Relaxed crystal structures

La2CoCuI (P-6m2), relaxed in r2SCAN:
{"group": "P-6m2", "cell": {"a": 4.178, "c": 8.897}, "sites": [["La", "2g", 0, 0, 0.2133], ["Co", "1c", "1/3", "2/3", 0], ["Cu", "1e", "2/3", "1/3", 0], ["I", "1f", "2/3", "1/3", 0.5]]}

La2Co2I (P63/mmc), relaxed in r2SCAN:
{"group": "P6_3/mmc", "cell": {"a": 4.123, "c": 18.019}, "sites": [["La", "4e", 0, 0, 0.1055], ["Co", "4f", "1/3", "2/3", -0.0021], ["I", "2c", "1/3", "2/3", 0.25]]}

LaCo3 (R-3m), relaxed in r2SCAN:
{"group": "R-3m", "cell": {"a": 5.19, "c": 24.502}, "sites": [["La", "3a", 0, 0, 0], ["La", "6c", 0, 0, 0.1431], ["Co", "3b", 0, 0, 0.5], ["Co", "6c", 0, 0, 0.3246], ["Co", "18h", 0.4884, 0.5116, 0.0777]]}

Co2Cu (P-3m1), relaxed in r2SCAN:
{"group": "P-3m1", "cell": {"a": 2.488, "c": 12.305}, "sites": [["Co", "2d", "1/3", "2/3", 0.0829], ["Co", "2c", 0, 0, 0.244], ["Cu", "2d", "1/3", "2/3", 0.585]]}

CoCu2 (P-3m1), relaxed in r2SCAN:
{"group": "P-3m1", "cell": {"a": 2.503, "c": 12.389}, "sites": [["Co", "2d", "1/3", "2/3", 0.0784], ["Cu", "2c", 0, 0, 0.248], ["Cu", "2d", "1/3", "2/3", 0.5841]]}

LaCo3 (P63/mmc), relaxed in r2SCAN:
{"group": "P6_3/mmc", "cell": {"a": 4.076, "c": 10.076}, "sites": [["La", "2c", "1/3", "2/3", 0.25], ["Co", "2a", 0, 0, 0], ["Co", "4f", "1/3", "2/3", 0.5289]]}

LaCo4Cu (P-6m2), relaxed in PBE:
{"group": "P-6m2", "cell": {"a": 5.049, "c": 3.998}, "sites": [["La", "1a", 0, 0, 0], ["Co", "1c", "1/3", "2/3", 0], ["Cu", "1e", "2/3", "1/3", 0], ["Co", "3k", 0.4985, 0.5015, 0.5]]}

La2Co3I (P-3m1), relaxed in r2SCAN:
{"group": "P-3m1", "cell": {"a": 4.122, "c": 9.767}, "sites": [["La", "2d", "1/3", "2/3", 0.238], ["Co", "1a", 0, 0, 0], ["Co", "2d", "1/3", "2/3", 0.9627], ["I", "1b", 0, 0, 0.5]]}

LaCo6 (C2/m), relaxed in PBE:
{"group": "C2/m", "cell": {"a": 4.224, "b": 7.32, "c": 7.13, "beta": 100.86}, "sites": [["La", "2a", 0, 0, 0], ["Co", "4i", 0.1333, 0, 0.3715], ["Co", "8j", 0.1189, 0.3315, 0.3488]]}

Co2Cu (R-3m), relaxed in r2SCAN:
{"group": "R-3m", "cell": {"a": 2.484, "c": 36.868}, "sites": [["Co", "6c", 0, 0, 0.3051], ["Co", "6c", 0, 0, 0.4143], ["Cu", "6c", 0, 0, 0.1951]]}
